Relaxed surfaces of Hf4AlSi (I422)

Miller indices refer to the conventional cell with roughly a = 6.7 Å, c = 5.2 Å. A slab's termination, or an adsorbate's site, needn't be the most stable one. Unless it was free, the lattice is the bulk crystal's, which may come from another functional.

A (001) slab (8 Al, 32 Hf and 8 Si atoms), relaxed in RPBE:
48
Lattice="6.7451 0 0 0 13.4902 0 0 0 25.5518" pbc="T T F"
Al 3.315 3.437 7.405
Si 6.717 13.385 7.69
Hf 4.482 1.117 8.843
Hf 1.079 2.215 8.837
Hf 5.636 4.393 8.898
Hf 2.359 5.665 8.928
Hf 2.276 12.425 8.94
Hf 4.381 7.85 8.958
Hf 1.119 9.121 8.967
Hf 5.678 11.182 8.954
Al 6.74 6.739 10.024
Si 3.375 3.349 10.121
Si 3.371 10.151 10.128
Al 0.002 0.009 10.197
Hf 2.346 1.041 11.398
Hf 5.712 2.342 11.395
Hf 1.048 4.417 11.353
Hf 4.419 5.709 11.365
Hf 2.309 7.794 11.378
Hf 5.7 9.058 11.372
Hf 1.036 11.166 11.416
Hf 4.423 12.452 11.405
Si 6.743 6.744 12.73
Si 0.002 -0.001 12.822
Al 3.37 3.377 12.769
Al 3.375 10.122 12.783
Hf 5.71 4.421 14.135
Hf 2.322 5.706 14.147
Hf 4.436 1.049 14.174
Hf 1.045 2.312 14.18
Hf 4.399 7.786 14.153
Hf 1.033 9.087 14.156
Hf 5.697 11.162 14.199
Hf 2.326 12.454 14.186
Si 3.374 3.406 15.424
Al 6.743 6.755 15.355
Si 3.37 10.094 15.431
Al 0.005 13.484 15.528
Hf 2.364 1.105 16.594
Hf 5.626 2.376 16.584
Hf 1.067 4.437 16.598
Hf 4.469 5.68 16.612
Hf 4.386 12.41 16.624
Hf 2.263 7.862 16.708
Hf 5.666 8.96 16.715
Hf 1.109 11.138 16.654
Si 0.028 6.64 17.862
Al 3.43 10.183 18.147

A (001) slab with CO added as an adsorbate (8 Al, 1 C, 32 Hf, 1 O and 8 Si atoms), relaxed in RPBE with the first 26 atoms held:
50
Lattice="6.7451 0 0 0 13.4902 0 0 0 25.5518" pbc="T T F"
Al 3.315 3.437 6.155
Si 6.717 13.385 6.44
Hf 4.482 1.117 7.593
Hf 1.079 2.215 7.587
Hf 5.636 4.393 7.648
Hf 2.359 5.665 7.678
Hf 4.381 7.85 7.708
Hf 1.119 9.121 7.717
Hf 5.678 11.182 7.704
Hf 2.276 12.425 7.69
Al 6.74 6.739 8.774
Al 0.002 0.009 8.947
Si 3.375 3.349 8.871
Si 3.371 10.151 8.878
Hf 2.346 1.041 10.148
Hf 5.712 2.342 10.145
Hf 1.048 4.417 10.103
Hf 4.419 5.709 10.115
Hf 2.309 7.794 10.128
Hf 5.7 9.058 10.122
Hf 1.036 11.166 10.166
Hf 4.423 12.452 10.155
Al 3.37 3.377 11.519
Si 6.743 6.744 11.48
Al 3.375 10.122 11.533
Si 0.002 -0.001 11.572
Hf 2.365 12.461 12.846
Hf 1.057 2.321 12.919
Hf 5.699 4.428 12.887
Hf 2.317 5.714 12.904
Hf 4.396 7.791 12.903
Hf 1.04 9.089 12.897
Hf 5.695 11.152 12.888
Hf 4.439 1.062 12.953
Al 6.727 6.776 14.111
Al 0.026 0 14.19
Si 3.361 3.38 14.218
Si 3.379 10.092 14.155
Hf 5.712 2.422 15.281
Hf 2.334 1.029 15.439
Hf 1.073 4.463 15.357
Hf 4.459 5.687 15.355
Hf 1.146 11.229 15.426
Hf 4.514 12.368 15.403
Hf 2.236 7.873 15.463
Hf 5.647 9.005 15.5
Si 6.735 6.658 16.62
C 2.507 12.354 16.592
Al 3.371 10.185 16.881
O 3.366 13.369 16.99

A (001) slab with CO added as an adsorbate (8 Al, 1 C, 32 Hf, 1 O and 8 Si atoms), relaxed in RPBE with the first 26 atoms held:
50
Lattice="6.7451 0 0 0 13.4902 0 0 0 25.5518" pbc="T T F"
Al 3.315 3.437 6.155
Si 6.717 13.385 6.44
Hf 4.482 1.117 7.593
Hf 1.079 2.215 7.587
Hf 5.636 4.393 7.648
Hf 2.359 5.665 7.678
Hf 4.381 7.85 7.708
Hf 1.119 9.121 7.717
Hf 5.678 11.182 7.704
Hf 2.276 12.425 7.69
Al 6.74 6.739 8.774
Al 0.002 0.009 8.947
Si 3.375 3.349 8.871
Si 3.371 10.151 8.878
Hf 2.346 1.041 10.148
Hf 5.712 2.342 10.145
Hf 1.048 4.417 10.103
Hf 4.419 5.709 10.115
Hf 2.309 7.794 10.128
Hf 5.7 9.058 10.122
Hf 1.036 11.166 10.166
Hf 4.423 12.452 10.155
Al 3.37 3.377 11.519
Si 6.743 6.744 11.48
Al 3.375 10.122 11.533
Si 0.002 -0.001 11.572
Hf 2.327 5.745 12.815
Hf 4.445 1.041 12.895
Hf 1.037 2.335 12.913
Hf 5.691 4.414 12.88
Hf 4.417 7.782 12.902
Hf 1.026 9.073 12.914
Hf 2.32 12.452 12.938
Hf 5.707 11.186 12.973
Si 3.347 3.437 14.006
Al 6.742 6.696 14.128
Si 3.375 10.082 14.184
Al 0.027 0.056 14.351
Hf 2.441 1.321 15.441
Hf 5.46 2.454 15.376
Hf 2.266 7.819 15.446
Hf 1.124 11.118 15.398
Hf 4.365 12.425 15.372
Hf 1.295 4.449 15.549
Hf 4.414 5.55 15.459
Hf 5.67 8.951 15.453
C 3.496 3.449 16.055
Si -0.001 6.645 16.616
O 2.269 2.992 16.779
Al 3.439 10.151 16.885

A (001) slab with CO added as an adsorbate (8 Al, 1 C, 32 Hf, 1 O and 8 Si atoms), relaxed in RPBE with the first 26 atoms held:
50
Lattice="6.7451 0 0 0 13.4902 0 0 0 25.5518" pbc="T T F"
Al 3.315 3.437 6.155
Si 6.717 13.385 6.44
Hf 4.482 1.117 7.593
Hf 1.079 2.215 7.587
Hf 5.636 4.393 7.648
Hf 2.359 5.665 7.678
Hf 4.381 7.85 7.708
Hf 1.119 9.121 7.717
Hf 5.678 11.182 7.704
Hf 2.276 12.425 7.69
Al 6.74 6.739 8.774
Al 0.002 0.009 8.947
Si 3.375 3.349 8.871
Si 3.371 10.151 8.878
Hf 2.346 1.041 10.148
Hf 5.712 2.342 10.145
Hf 1.048 4.417 10.103
Hf 4.419 5.709 10.115
Hf 2.309 7.794 10.128
Hf 5.7 9.058 10.122
Hf 1.036 11.166 10.166
Hf 4.423 12.452 10.155
Al 3.37 3.377 11.519
Si 6.743 6.744 11.48
Al 3.375 10.122 11.533
Si 0.002 -0.001 11.572
Hf 4.404 1.057 12.903
Hf 1.075 2.346 12.878
Hf 5.7 4.406 12.914
Hf 2.335 5.688 12.924
Hf 4.393 7.791 12.917
Hf 1.047 9.1 12.924
Hf 5.68 11.111 12.876
Hf 2.356 12.445 12.938
Al 6.733 13.458 14.008
Al 0.001 6.76 14.113
Si 3.365 10.145 14.214
Si 3.394 3.327 14.287
Hf 2.085 0.993 15.417
Hf 5.768 2.121 15.434
Hf 1.071 4.435 15.374
Hf 4.48 5.688 15.375
Hf 2.266 7.853 15.45
Hf 5.662 8.991 15.48
Hf 0.992 11.365 15.51
Hf 4.65 12.483 15.548
C 0.1 -0.001 16.101
Si 0.03 6.663 16.618
O 5.601 0.468 16.795
Al 3.37 10.217 16.843
